Relaxed structures from a DFT study of TiCl4 adsorbed on Si0.5Ge0.5(100)-(2×1), with one H on each dimer atom

They can include metastable forms and reference structures, such as a clean host or a free molecule. Learned potentials proposed many of the starting structures, and made any amorphous part.

A slab (Cl4Ge28H24Si28Ti), relaxed in r2SCAN+rVV10 with the first 32 atoms held:
85
Lattice="11.0667 0 0 0 11.0667 0 0 0 32" pbc="T T F"
H 3.598 0.842 5.015
H 9.121 0.841 5.006
H 4.704 1.916 5.021
H 10.257 1.954 5.036
H 0.807 3.582 5.037
H 6.372 3.599 5.017
H 1.93 4.685 5.029
H 7.483 4.721 5.046
H 9.133 6.326 5.044
H 3.584 6.371 5
H 4.724 7.489 5.036
H 10.237 7.505 5.044
H 0.831 9.102 5.049
H 6.342 9.119 5.042
H 1.928 10.234 5.017
H 7.467 10.225 5.018
Ge 2.767 0 5.959
Ge 8.3 0 5.959
Si 0 2.767 5.959
Ge 5.533 2.767 5.959
Ge 2.767 5.533 5.959
Si 8.3 5.533 5.959
Si 0 8.3 5.959
Si 5.533 8.3 5.959
Si 1.383 1.383 7.343
Ge 6.917 1.383 7.343
Si 4.15 4.15 7.343
Ge 9.683 4.15 7.343
Si 1.383 6.917 7.343
Si 6.917 6.917 7.343
Ge 4.15 9.683 7.343
Ge 9.683 9.683 7.343
Si 2.723 2.807 8.676
Si 0.051 5.511 8.704
Ge 5.532 5.533 8.72
Ge 2.752 8.278 8.741
Si 8.259 8.302 8.688
Si 5.548 11.048 8.715
Ge 11.065 0.047 8.759
Ge 8.334 2.741 8.786
Ge 4.115 1.385 9.986
Ge 9.666 6.898 9.987
Si 1.366 4.127 10.14
Si 6.934 4.164 10.058
Si 1.396 9.703 10.055
Si 9.722 1.405 10.228
Ge 4.156 6.913 10.219
Ge 6.906 9.667 10.166
Ge 5.534 2.777 11.362
Si 8.28 5.541 11.357
Ge 11.055 8.325 11.359
Si 2.765 11.058 11.359
Si 0.039 2.768 11.594
Ge 2.725 5.488 11.625
Si 5.531 8.3 11.627
Ge 8.347 11.065 11.622
Si 1.46 1.286 12.839
Si 6.979 6.84 12.83
Si 4.082 9.765 12.825
Ge 6.839 1.439 12.917
Ge 9.629 4.24 12.866
Ge 1.284 6.989 12.935
Si 9.781 9.618 12.897
Ge 4.227 4.074 12.956
Si 5.022 0.432 14.089
Ge 3.295 2.147 14.134
Si 6.068 5.081 14.111
Si 10.491 6.088 14.117
Ge 8.772 7.81 14.098
Ge 2.268 8.879 14.123
Si 0.508 10.583 14.075
Ge 7.767 3.323 14.161
H 5.37 0.024 15.482
H 5.745 5.498 15.507
H 10.781 5.746 15.539
H 8.355 8.173 15.531
H 0.158 10.963 15.473
H 2.927 2.439 15.597
H 8.143 2.976 15.608
H 2.67 8.556 15.57
Cl 2.664 5.441 16.106
Cl 0.049 2.87 16.224
Ti 1.35 4.216 17.349
Cl 0.124 5.525 18.579
Cl 2.58 3.029 18.69

A slab (Cl4Ge28H24Si28Ti), relaxed in r2SCAN+rVV10 with the first 32 atoms held:
85
Lattice="11.0667 0 0 0 11.0667 0 0 0 32" pbc="T T F"
H 3.598 0.842 5.015
H 9.121 0.841 5.006
H 4.704 1.916 5.021
H 10.257 1.954 5.036
H 0.807 3.582 5.037
H 6.372 3.599 5.017
H 1.93 4.685 5.029
H 7.483 4.721 5.046
H 9.133 6.326 5.044
H 3.584 6.371 5
H 4.724 7.489 5.036
H 10.237 7.505 5.044
H 0.831 9.102 5.049
H 6.342 9.119 5.042
H 1.928 10.234 5.017
H 7.467 10.225 5.018
Ge 2.767 0 5.959
Ge 8.3 0 5.959
Si 0 2.767 5.959
Ge 5.533 2.767 5.959
Ge 2.767 5.533 5.959
Si 8.3 5.533 5.959
Si 0 8.3 5.959
Si 5.533 8.3 5.959
Si 1.383 1.383 7.343
Ge 6.917 1.383 7.343
Si 4.15 4.15 7.343
Ge 9.683 4.15 7.343
Si 1.383 6.917 7.343
Si 6.917 6.917 7.343
Ge 4.15 9.683 7.343
Ge 9.683 9.683 7.343
Si 2.723 2.806 8.674
Si 0.049 5.511 8.702
Ge 5.535 5.533 8.721
Ge 2.752 8.28 8.742
Si 8.259 8.304 8.688
Si 5.55 11.047 8.714
Ge 11.063 0.047 8.761
Ge 8.334 2.739 8.788
Ge 4.116 1.383 9.983
Ge 9.664 6.899 9.985
Si 1.359 4.12 10.134
Si 6.936 4.162 10.06
Si 1.393 9.704 10.057
Si 9.715 1.398 10.235
Ge 4.163 6.92 10.217
Ge 6.913 9.674 10.168
Ge 5.535 2.772 11.361
Si 8.282 5.542 11.358
Ge 11.048 8.326 11.361
Si 2.766 11.06 11.357
Si 0.032 2.759 11.594
Ge 2.723 5.486 11.599
Si 5.543 8.312 11.627
Ge 8.345 11.062 11.649
Si 1.459 1.284 12.838
Si 6.988 6.848 12.831
Si 4.09 9.774 12.823
Ge 6.824 1.439 12.942
Ge 4.214 4.075 12.93
Ge 9.63 4.239 12.866
Ge 1.285 6.976 12.91
Si 9.783 9.605 12.926
Si 4.987 0.453 14.11
Ge 3.265 2.18 14.146
Ge 7.737 3.357 14.143
Si 6.035 5.103 14.09
Si 10.527 6.057 14.135
Ge 8.795 7.776 14.122
Ge 2.291 8.846 14.101
Si 0.544 10.554 14.063
H 5.316 0.034 15.503
H 5.696 5.508 15.486
H 10.874 5.689 15.537
H 2.684 8.51 15.548
H 0.256 10.907 15.482
H 2.87 2.529 15.588
H 8.089 3.064 15.612
H 8.365 8.119 15.554
Cl 8.362 0.104 16.096
Cl 10.96 2.704 16.239
Ti 9.606 1.394 17.345
Cl 10.807 0.113 18.624
Cl 8.33 2.589 18.637

A slab (Cl4Ge28H24Si28Ti), relaxed in r2SCAN+rVV10 with the first 32 atoms held:
85
Lattice="11.0667 0 0 0 11.0667 0 0 0 32" pbc="T T F"
H 3.598 0.842 5.015
H 9.121 0.841 5.006
H 4.704 1.916 5.021
H 10.257 1.954 5.036
H 0.807 3.582 5.037
H 6.372 3.599 5.017
H 1.93 4.685 5.029
H 7.483 4.721 5.046
H 9.133 6.326 5.044
H 3.584 6.371 5
H 4.724 7.489 5.036
H 10.237 7.505 5.044
H 0.831 9.102 5.049
H 6.342 9.119 5.042
H 1.928 10.234 5.017
H 7.467 10.225 5.018
Ge 2.767 0 5.959
Ge 8.3 0 5.959
Si 0 2.767 5.959
Ge 5.533 2.767 5.959
Ge 2.767 5.533 5.959
Si 8.3 5.533 5.959
Si 0 8.3 5.959
Si 5.533 8.3 5.959
Si 1.383 1.383 7.343
Ge 6.917 1.383 7.343
Si 4.15 4.15 7.343
Ge 9.683 4.15 7.343
Si 1.383 6.917 7.343
Si 6.917 6.917 7.343
Ge 4.15 9.683 7.343
Ge 9.683 9.683 7.343
Si 2.725 2.807 8.674
Si 0.05 5.514 8.702
Ge 5.532 5.535 8.722
Ge 2.755 8.277 8.743
Si 8.256 8.302 8.688
Si 5.548 11.045 8.714
Ge 11.066 0.044 8.761
Ge 8.331 2.742 8.787
Ge 4.117 1.382 9.983
Ge 9.663 6.899 9.985
Si 1.373 4.134 10.133
Si 6.932 4.166 10.062
Si 1.398 9.7 10.057
Si 9.714 1.398 10.226
Ge 4.163 6.92 10.227
Ge 6.897 9.659 10.169
Ge 5.532 2.775 11.361
Si 8.277 5.547 11.36
Ge 11.053 8.322 11.36
Si 2.771 11.055 11.359
Si 0.041 2.77 11.567
Ge 2.732 5.497 11.625
Ge 8.333 11.052 11.621
Si 5.532 8.302 11.656
Si 1.456 1.298 12.809
Ge 9.642 4.238 12.838
Ge 6.826 1.427 12.916
Si 6.991 6.838 12.862
Ge 1.283 6.99 12.938
Si 9.769 9.607 12.897
Si 4.077 9.777 12.856
Ge 4.225 4.073 12.955
Si 0.48 10.617 14.05
Si 4.995 0.466 14.114
Ge 3.253 2.175 14.145
Ge 7.802 3.294 14.136
Si 6.097 5.037 14.096
Si 10.519 6.047 14.135
Ge 8.806 7.785 14.125
Ge 2.226 8.909 14.116
H 0.139 11.025 15.444
H 5.354 0.087 15.509
H 5.805 5.383 15.518
H 10.835 5.643 15.534
H 2.821 2.499 15.582
H 8.2 2.96 15.583
H 8.412 8.163 15.558
H 2.563 8.62 15.586
Cl 2.85 5.609 16.097
Cl 5.447 8.209 16.274
Ti 4.169 6.81 17.361
Cl 5.403 5.491 18.569
Cl 2.92 7.959 18.716

A slab (Cl4Ge28H24Si28Ti), relaxed in r2SCAN+rVV10 with the first 32 atoms held:
85
Lattice="11.0667 0 0 0 11.0667 0 0 0 32" pbc="T T F"
H 3.598 0.842 5.015
H 9.121 0.841 5.006
H 4.704 1.916 5.021
H 10.257 1.954 5.036
H 0.807 3.582 5.037
H 6.372 3.599 5.017
H 1.93 4.685 5.029
H 7.483 4.721 5.046
H 9.133 6.326 5.044
H 3.584 6.371 5
H 4.724 7.489 5.036
H 10.237 7.505 5.044
H 0.831 9.102 5.049
H 6.342 9.119 5.042
H 1.928 10.234 5.017
H 7.467 10.225 5.018
Ge 2.767 0 5.959
Ge 8.3 0 5.959
Si 0 2.767 5.959
Ge 5.533 2.767 5.959
Ge 2.767 5.533 5.959
Si 8.3 5.533 5.959
Si 0 8.3 5.959
Si 5.533 8.3 5.959
Si 1.383 1.383 7.343
Ge 6.917 1.383 7.343
Si 4.15 4.15 7.343
Ge 9.683 4.15 7.343
Si 1.383 6.917 7.343
Si 6.917 6.917 7.343
Ge 4.15 9.683 7.343
Ge 9.683 9.683 7.343
Si 2.723 2.805 8.674
Si 0.049 5.511 8.702
Ge 5.535 5.532 8.721
Ge 2.752 8.28 8.742
Si 8.259 8.304 8.688
Si 5.551 11.047 8.714
Ge 11.063 0.047 8.761
Ge 8.334 2.739 8.788
Ge 4.117 1.383 9.983
Ge 9.665 6.899 9.985
Si 1.36 4.12 10.134
Si 6.936 4.162 10.06
Si 1.394 9.704 10.057
Si 9.716 1.399 10.235
Ge 4.163 6.919 10.217
Ge 6.914 9.674 10.168
Ge 5.537 2.772 11.362
Si 8.283 5.542 11.358
Ge 11.049 8.326 11.361
Si 2.767 11.06 11.357
Si 0.034 2.76 11.595
Ge 2.723 5.486 11.599
Si 5.544 8.312 11.626
Ge 8.346 11.062 11.648
Si 1.461 1.285 12.838
Si 6.989 6.848 12.831
Si 4.092 9.774 12.823
Ge 6.827 1.439 12.943
Ge 4.215 4.075 12.93
Ge 9.63 4.239 12.867
Ge 1.285 6.976 12.91
Si 9.783 9.605 12.925
Si 4.991 0.452 14.11
Ge 3.268 2.179 14.147
Ge 7.739 3.357 14.145
Si 6.036 5.103 14.09
Si 10.527 6.059 14.135
Ge 8.795 7.777 14.121
Ge 2.293 8.846 14.1
Si 0.545 10.553 14.062
H 5.321 0.032 15.502
H 5.696 5.508 15.486
H 10.874 5.693 15.537
H 2.685 8.51 15.548
H 0.258 10.906 15.481
H 2.877 2.527 15.589
H 8.089 3.066 15.614
H 8.365 8.123 15.553
Cl 8.386 0.11 16.141
Cl 10.983 2.713 16.201
Ti 9.674 1.396 17.351
Cl 10.916 0.127 18.603
Cl 8.435 2.601 18.669
